Relaxed structures: P63/mmc PtSn(10-10) on Ibam SiSe2(010)

6 cells of PtSn(10-10) on 4 of SiSe2(010), with [1-210] along [101]; the film is strained by +3.3% and +0.5% in the plane and −1.8% along its normal. The learned potential PET-MAD placed the film on the substrate, for up to three pairs of terminations. DFT then relaxed up to 6 Å on each side of the interface, with the rest of the substrate held and the rest of the film rigid, and the same atoms of each slab alone.

The interface (48 Pt, 64 Se, 32 Si and 48 Sn atoms), relaxed in r2SCAN+rVV10:
192
Lattice="5.8508 6.0077 0 -11.7015 12.0155 0 0 0 46.08" pbc="T T F"
Se -2.926 7.778 7.05
Se 2.925 7.778 7.05
Se -8.777 13.786 7.05
Se -2.926 13.786 7.05
Se -0.002 4.267 7.06
Se -5.853 10.275 7.06
Se -0.002 10.275 7.06
Se -5.853 16.282 7.06
Si -1.464 3.014 8.28
Si 1.46 3.014 8.276
Si -7.315 9.022 8.28
Si -4.391 9.022 8.276
Si -1.464 9.022 8.28
Si 1.459 9.021 8.276
Si -7.315 15.03 8.28
Si -4.391 15.029 8.276
Se 0 1.739 9.48
Se -2.929 4.278 9.489
Se 2.922 4.278 9.489
Se -5.851 7.747 9.48
Se -0.001 7.747 9.48
Se -8.78 10.286 9.489
Se -2.929 10.286 9.489
Se -5.851 13.755 9.48
Se 0 4.725 11.943
Se -2.925 7.29 11.943
Se 2.925 7.29 11.943
Se -5.851 10.733 11.943
Se 0 10.733 11.943
Se -8.776 13.298 11.943
Se -2.925 13.298 11.943
Se -5.851 16.741 11.943
Si -4.388 6.008 13.139
Si -1.463 6.008 13.139
Si 1.463 6.008 13.139
Si 4.388 6.008 13.139
Si -10.239 12.016 13.139
Si -7.314 12.015 13.139
Si -4.388 12.016 13.139
Si -1.463 12.016 13.139
Se 0 1.283 14.336
Se -2.925 4.725 14.336
Se 2.925 4.725 14.336
Se -5.851 7.29 14.336
Se 0 7.29 14.336
Se -8.776 10.733 14.336
Se -2.925 10.733 14.336
Se -5.851 13.298 14.336
Se 0 4.287 16.764
Se -2.925 7.729 16.764
Se 2.925 7.729 16.764
Se -5.851 10.294 16.764
Se 0 10.294 16.764
Se -8.776 13.737 16.764
Se -2.925 13.737 16.764
Se -5.851 16.302 16.764
Si -1.463 3.004 17.96
Si 1.463 3.004 17.96
Si -7.314 9.012 17.96
Si -4.388 9.012 17.96
Si -1.463 9.012 17.96
Si 1.463 9.012 17.96
Si -7.314 15.019 17.96
Si -4.388 15.019 17.96
Se 0 1.721 19.156
Se -2.925 4.287 19.156
Se 2.925 4.287 19.156
Se -5.851 7.729 19.156
Se 0 7.729 19.156
Se -8.776 10.294 19.156
Se -2.925 10.294 19.156
Se -5.851 13.737 19.156
Se -8.833 13.284 21.427
Se -5.771 10.757 21.472
Se -2.885 13.338 21.518
Se -5.866 16.708 21.454
Se 2.872 7.239 21.707
Se -0.067 4.675 21.755
Se -2.864 7.319 21.803
Se 0.029 10.771 21.762
Si -7.312 12.029 22.573
Si -10.233 11.953 22.652
Si -4.389 12.103 22.706
Si 4.403 5.905 22.756
Si -1.474 12.115 22.839
Si 1.467 5.898 22.921
Si -1.458 5.983 23.018
Si -4.389 6.08 22.967
Se -8.708 10.692 23.797
Se -5.936 13.387 23.796
Se 0.044 1.101 24.007
Se 3.001 4.549 23.959
Se -5.894 7.432 24.045
Se -2.99 10.946 24.095
Se -2.987 4.805 24.259
Se 0.084 7.125 24.275
Sn -3.299 7.876 26.65
Sn 0.58 3.874 26.662
Sn 3.481 6.903 26.698
Sn -0.35 10.836 26.663
Sn -4.278 14.874 26.704
Sn -7.2 11.871 26.786
Pt 0.084 1.355 27.743
Pt -3.798 5.364 27.744
Pt -5.724 7.365 27.739
Pt -2.793 10.383 27.746
Pt -1.831 3.379 27.754
Pt 3.01 4.366 27.752
Pt 1.078 6.373 27.759
Pt -0.888 8.356 27.755
Pt -7.698 9.358 27.76
Pt -9.646 11.376 27.764
Pt -4.764 12.371 27.772
Pt -6.713 14.39 27.765
Sn -1.363 5.868 28.713
Sn 1.562 8.879 28.71
Sn -5.231 9.85 28.701
Sn -2.312 12.869 28.702
Sn -9.181 13.893 28.699
Sn -6.245 16.888 28.699
Sn -0.867 2.36 30.033
Sn 2.05 5.365 30.038
Sn -4.768 6.365 30.028
Sn -1.847 9.373 30.035
Sn -8.675 10.365 30.043
Sn -5.741 13.382 30.048
Pt 1.57 2.852 31.109
Pt -0.39 4.871 31.105
Pt 4.495 5.859 31.098
Pt -2.329 6.861 31.104
Pt 2.54 7.877 31.099
Pt -4.286 8.878 31.109
Pt 0.596 9.864 31.105
Pt -6.23 10.866 31.087
Pt -1.359 11.881 31.1
Pt -8.188 12.88 31.087
Pt -3.301 13.866 31.107
Pt -5.264 15.89 31.107
Sn -2.821 4.364 32.232
Sn 0.105 7.368 32.232
Sn -6.721 8.369 32.232
Sn -3.796 11.373 32.232
Sn -10.622 12.374 32.232
Sn -7.696 15.378 32.232
Sn 0.592 3.863 33.461
Sn 3.517 6.867 33.461
Sn -3.309 7.868 33.461
Sn -0.383 10.872 33.461
Sn -7.209 11.874 33.461
Sn -4.284 14.877 33.461
Pt 0.106 1.359 34.582
Pt -1.846 3.358 34.584
Pt 3.031 4.363 34.582
Pt -3.795 5.364 34.582
Pt 1.08 6.362 34.584
Pt -5.746 7.364 34.584
Pt -0.87 8.368 34.582
Pt -7.696 9.369 34.582
Pt -2.821 10.367 34.584
Pt -9.647 11.369 34.584
Pt -4.77 12.373 34.582
Pt -6.721 14.373 34.584
Sn -1.358 5.866 35.699
Sn 1.567 8.87 35.699
Sn -5.259 9.871 35.699
Sn -2.333 12.875 35.699
Sn -9.159 13.876 35.699
Sn -6.234 16.88 35.699
Sn -0.87 2.358 36.947
Sn 2.055 5.362 36.947
Sn -4.771 6.364 36.947
Sn -1.845 9.368 36.947
Sn -8.671 10.369 36.947
Sn -5.746 13.373 36.947
Pt 1.556 2.873 38.01
Pt -0.376 4.847 38.007
Pt 4.482 5.877 38.01
Pt -2.344 6.878 38.01
Pt 2.55 7.85 38.007
Pt -4.276 8.852 38.007
Pt 0.581 9.882 38.01
Pt -6.245 10.883 38.01
Pt -1.351 11.856 38.007
Pt -8.177 12.857 38.007
Pt -3.319 13.887 38.01
Pt -5.251 15.861 38.007
Sn -2.823 4.362 38.992
Sn 0.102 7.366 38.992
Sn -6.724 8.368 38.992
Sn -3.798 11.371 38.992
Sn -10.624 12.373 38.992
Sn -7.699 15.377 38.992

The strained slab of P63/mmc PtSn(10-10) alone (48 Pt and 48 Sn atoms), relaxed in r2SCAN+rVV10:
96
Lattice="5.8508 6.0077 0 -11.7015 12.0155 0 0 0 25.6" pbc="T T F"
Sn 0.591 3.864 6.687
Sn 3.517 6.867 6.687
Sn -3.309 7.87 6.692
Sn -0.384 10.873 6.692
Sn -7.21 11.875 6.688
Sn -4.285 14.879 6.687
Pt 0.099 1.355 7.692
Pt -1.842 3.369 7.691
Pt 3.024 4.359 7.692
Pt -3.801 5.36 7.694
Pt 1.084 6.373 7.692
Pt -5.744 7.375 7.694
Pt -0.875 8.363 7.694
Pt -7.702 9.366 7.692
Pt -2.819 10.379 7.693
Pt -9.643 11.38 7.692
Pt -4.777 12.37 7.692
Pt -6.718 14.384 7.692
Sn -1.359 5.867 8.663
Sn 1.566 8.87 8.663
Sn -5.26 9.872 8.663
Sn -2.335 12.876 8.663
Sn -9.161 13.877 8.662
Sn -6.235 16.881 8.662
Sn -0.872 2.362 9.982
Sn 2.054 5.366 9.983
Sn -4.772 6.367 9.982
Sn -1.847 9.371 9.981
Sn -8.673 10.373 9.983
Sn -5.747 13.376 9.983
Pt 1.571 2.855 11.058
Pt -0.388 4.872 11.058
Pt 4.496 5.859 11.058
Pt -2.33 6.861 11.057
Pt 2.537 7.876 11.058
Pt -4.289 8.878 11.057
Pt 0.595 9.864 11.057
Pt -6.231 10.866 11.058
Pt -1.364 11.882 11.057
Pt -8.19 12.883 11.058
Pt -3.305 13.87 11.058
Pt -5.264 15.887 11.058
Sn -2.822 4.365 12.186
Sn 0.104 7.369 12.186
Sn -6.722 8.37 12.186
Sn -3.797 11.374 12.186
Sn -10.623 12.375 12.186
Sn -7.697 15.379 12.186
Sn 0.59 3.864 13.415
Sn 3.516 6.868 13.415
Sn -3.31 7.869 13.415
Sn -0.385 10.873 13.415
Sn -7.211 11.874 13.415
Sn -4.285 14.878 13.415
Pt 0.104 1.36 14.537
Pt -1.847 3.359 14.538
Pt 3.03 4.364 14.537
Pt -3.796 5.365 14.537
Pt 1.078 6.363 14.538
Pt -5.748 7.365 14.538
Pt -0.871 8.369 14.537
Pt -7.697 9.37 14.537
Pt -2.822 10.368 14.538
Pt -9.648 11.37 14.538
Pt -4.772 12.374 14.537
Pt -6.723 14.374 14.538
Sn -1.36 5.867 15.653
Sn 1.566 8.871 15.653
Sn -5.26 9.872 15.653
Sn -2.335 12.876 15.653
Sn -9.161 13.877 15.653
Sn -6.235 16.881 15.653
Sn -0.872 2.359 16.902
Sn 2.054 5.363 16.902
Sn -4.772 6.365 16.902
Sn -1.847 9.368 16.902
Sn -8.673 10.37 16.902
Sn -5.747 13.374 16.902
Pt 1.555 2.874 17.964
Pt -0.377 4.847 17.961
Pt 4.48 5.877 17.964
Pt -2.346 6.879 17.964
Pt 2.548 7.851 17.961
Pt -4.277 8.853 17.961
Pt 0.58 9.883 17.964
Pt -6.246 10.884 17.964
Pt -1.352 11.857 17.961
Pt -8.178 12.858 17.961
Pt -3.321 13.888 17.964
Pt -5.253 15.862 17.961
Sn -2.824 4.363 18.946
Sn 0.101 7.367 18.946
Sn -6.725 8.368 18.946
Sn -3.8 11.372 18.946
Sn -10.625 12.374 18.946
Sn -7.7 15.377 18.946
